Relaxed crystal structures

As2S3 (P21/c), relaxed in r2SCAN+D4:
{"group": "P2_1/n", "cell": {"a": 11.432, "b": 9.697, "c": 4.323, "beta": 90.49}, "sites": [["As", "4e", 0.2662, 0.1924, 0.8623], ["As", "4e", 0.4865, 0.3207, 0.361], ["S", "4e", 0.4007, 0.1233, 0.5134], ["S", "4e", 0.3483, 0.3953, 0.0146], ["S", "4e", 0.1223, 0.2928, 0.5676]]}

As8S16 (P4), relaxed in r2SCAN+D4:
{"group": "P4", "cell": {"a": 12.184, "c": 5.807}, "sites": [["As", "4d", 0.1963, -0.2973, 0.0189], ["As", "4d", 0.32, -0.0588, 0.013], ["S", "4d", 0.2102, -0.1473, 0.2555], ["S", "4d", 0.4104, -0.1679, -0.1817], ["S", "4d", 0.0597, -0.2331, -0.2151], ["S", "4d", 0.0701, -0.3875, 0.2444]]}

As4S7 (C2/m), relaxed in r2SCAN+D4:
{"group": "C2/m", "cell": {"a": 17.887, "b": 10.434, "c": 6.744, "beta": 89.09}, "sites": [["As", "4g", 0, 0.1494, 0], ["As", "8j", 0.2131, 0.1211, 0.7879], ["As", "4i", 0.1742, 0, 0.3066], ["S", "8j", 0.1009, 0.2532, 1.0057], ["S", "4i", -0.006, 0, 0.2437], ["S", "4i", 0.3171, 0, 0.6256], ["S", "8j", 0.1538, 0.1656, 0.5126], ["S", "4i", 0.3014, 0, 0.3284]]}

As4S7 (P-1), relaxed in r2SCAN+D4:
{"group": "P-1", "cell": {"a": 7.571, "b": 8.734, "c": 10.203, "alpha": 95.61, "beta": 88.34, "gamma": 67.68}, "sites": [["As", "2i", 0.0212, 0.0969, 0.1301], ["As", "2i", 0.4256, 0.1656, -0.1278], ["As", "2i", 0.379, 0, -0.3303], ["As", "2i", 0.1865, 0.4472, -0.3509], ["S", "2i", 0.2256, 0.1991, 0.1672], ["S", "2i", 0.1799, -0.1571, -0.3009], ["S", "2i", 0.1301, -0.1774, 0.0541], ["S", "2i", 0.6255, 0.1603, -0.3156], ["S", "2i", 0.1994, 0.4147, -0.1347], ["S", "2i", 0.1677, 0.2062, -0.427], ["S", "2i", 0.5091, 0.3877, -0.3796]]}

As4S7 (Cm), relaxed in r2SCAN+D4:
{"group": "Cm", "cell": {"a": 9.875, "b": 9.126, "c": 7.031, "beta": 95.9}, "sites": [["As", "4b", 0, 0.1404, 0], ["As", "2a", 0.1612, 0, 0.4409], ["As", "2a", 0.575, 0, 0.7949], ["S", "2a", 0.8552, 0, 0.1921], ["S", "4b", 0.1604, 0.1865, 0.2357], ["S", "2a", -0.0668, 0, 0.4694], ["S", "4b", 0.6796, 0.1948, 0.7555], ["S", "2a", 0.391, 0, -0.0921]]}

As4S7 (P1), relaxed in r2SCAN+D4:
{"group": "P1", "cell": {"a": 6.294, "b": 5.349, "c": 11.787, "alpha": 108.69, "beta": 107.05, "gamma": 105.37}, "sites": [["As", "1a", 0.1092, 0.1021, -0.0801], ["As", "1a", 0.2865, 0.4743, 0.2492], ["As", "1a", 0.1304, 0.3391, 0.4861], ["As", "1a", -0.3505, -0.1432, -0.4164], ["S", "1a", 0.4016, 0.1912, 0.0985], ["S", "1a", -0.1479, 0.2588, -0.0645], ["S", "1a", 0.6829, 0.6524, 0.3889], ["S", "1a", 0.1, 0.093, 0.2809], ["S", "1a", 0.1405, -0.1265, -0.2468], ["S", "1a", 0.5245, 0.4581, -0.3823], ["S", "1a", 0.247, -0.2182, -0.5141]]}

As4S7 (P-1), relaxed in r2SCAN+D4:
{"group": "P-1", "cell": {"a": 5.731, "b": 5.409, "c": 19.593, "alpha": 99.93, "beta": 83.73, "gamma": 88.51}, "sites": [["As", "2i", 0.024, 0.1026, 0.0772], ["As", "2i", -0.0646, 0.1425, 0.25], ["As", "2i", 0.1245, -0.0937, 0.3886], ["As", "2i", -0.3371, 0.2876, 0.4211], ["S", "2i", 0.1988, -0.2246, -0.0004], ["S", "2i", 0.2453, 0.3535, 0.124], ["S", "2i", -0.2261, -0.0465, 0.1532], ["S", "2i", 0.0631, -0.2262, 0.2765], ["S", "2i", -0.4334, 0.2151, 0.3106], ["S", "2i", 0.0549, 0.3364, 0.398], ["S", "2i", -0.2514, -0.1105, 0.4415]]}

As4S7 (P1), relaxed in r2SCAN+D4:
{"group": "P1", "cell": {"a": 6.288, "b": 5.349, "c": 10.271, "alpha": 90.88, "beta": 82.15, "gamma": 105.16}, "sites": [["As", "1a", 0.0324, 0.6972, 0.1581], ["As", "1a", -0.1208, 0.7382, 0.4873], ["As", "1a", -0.5118, 0.3695, 0.7237], ["As", "1a", -0.0903, 0.7898, 0.8216], ["S", "1a", 0.1447, 0.6046, 0.3366], ["S", "1a", -0.2401, 0.8398, 0.1736], ["S", "1a", 0.1368, 0.7784, 0.6269], ["S", "1a", -0.3378, 0.3262, 0.5186], ["S", "1a", 0.2317, 0.6363, -0.0083], ["S", "1a", -0.2482, 0.3578, 0.855], ["S", "1a", -0.3961, 0.8119, 0.7243]]}

As4S7 (P21), relaxed in r2SCAN+D4:
{"group": "P2_1", "cell": {"a": 6.065, "b": 20.106, "c": 5.375, "beta": 93.65}, "sites": [["As", "2a", -0.2378, -0.0397, 0.3174], ["As", "2a", -0.4054, 0.125, 0.2659], ["As", "2a", -0.7198, 0.2418, -0.0797], ["As", "2a", -0.3081, 0.2989, 0.2758], ["S", "2a", -0.1498, 0.0509, 0.1245], ["S", "2a", -0.4939, -0.0347, 0.5436], ["S", "2a", -0.1232, 0.1996, 0.2961], ["S", "2a", -0.574, 0.1382, -0.1195], ["S", "2a", -0.0225, -0.114, 0.2457], ["S", "2a", -0.4164, 0.306, -0.1376], ["S", "2a", -0.6482, 0.2579, 0.3433]]}

As4S7 (P-1), relaxed in r2SCAN+D4:
{"group": "P-1", "cell": {"a": 9.036, "b": 7.155, "c": 11.588, "alpha": 71.1, "beta": 80.62, "gamma": 50.26}, "sites": [["As", "2i", 0.0712, 0.0236, 0.1016], ["As", "2i", 0.3861, -0.0541, 0.2637], ["As", "2i", 0.7523, -0.1618, 0.3889], ["As", "2i", 0.7866, -0.6457, 0.4024], ["S", "2i", -0.1897, 0.3026, -0.0284], ["S", "2i", 0.0242, -0.0606, 0.2887], ["S", "2i", 0.2498, 0.1394, 0.0593], ["S", "2i", 0.5535, 0.0937, 0.2142], ["S", "2i", 0.595, -0.4423, 0.2295], ["S", "2i", 0.5942, -0.3182, 0.4938], ["S", "2i", 0.9797, -0.5337, 0.3388]]}

As4S7 (P-1), relaxed in r2SCAN+rVV10:
{"group": "P-1", "cell": {"a": 8.997, "b": 7.138, "c": 11.553, "alpha": 70.85, "beta": 80.32, "gamma": 50.19}, "sites": [["As", "2i", 0.0717, 0.0248, 0.1009], ["As", "2i", 0.3862, -0.0523, 0.2636], ["As", "2i", 0.7533, -0.1616, 0.3897], ["As", "2i", 0.7873, -0.6473, 0.4028], ["S", "2i", -0.1915, 0.3041, -0.0286], ["S", "2i", 0.0255, -0.0614, 0.2895], ["S", "2i", 0.2502, 0.1426, 0.0576], ["S", "2i", 0.5552, 0.0954, 0.2136], ["S", "2i", 0.5961, -0.4416, 0.2285], ["S", "2i", 0.5925, -0.3177, 0.4944], ["S", "2i", 0.9822, -0.535, 0.339]]}
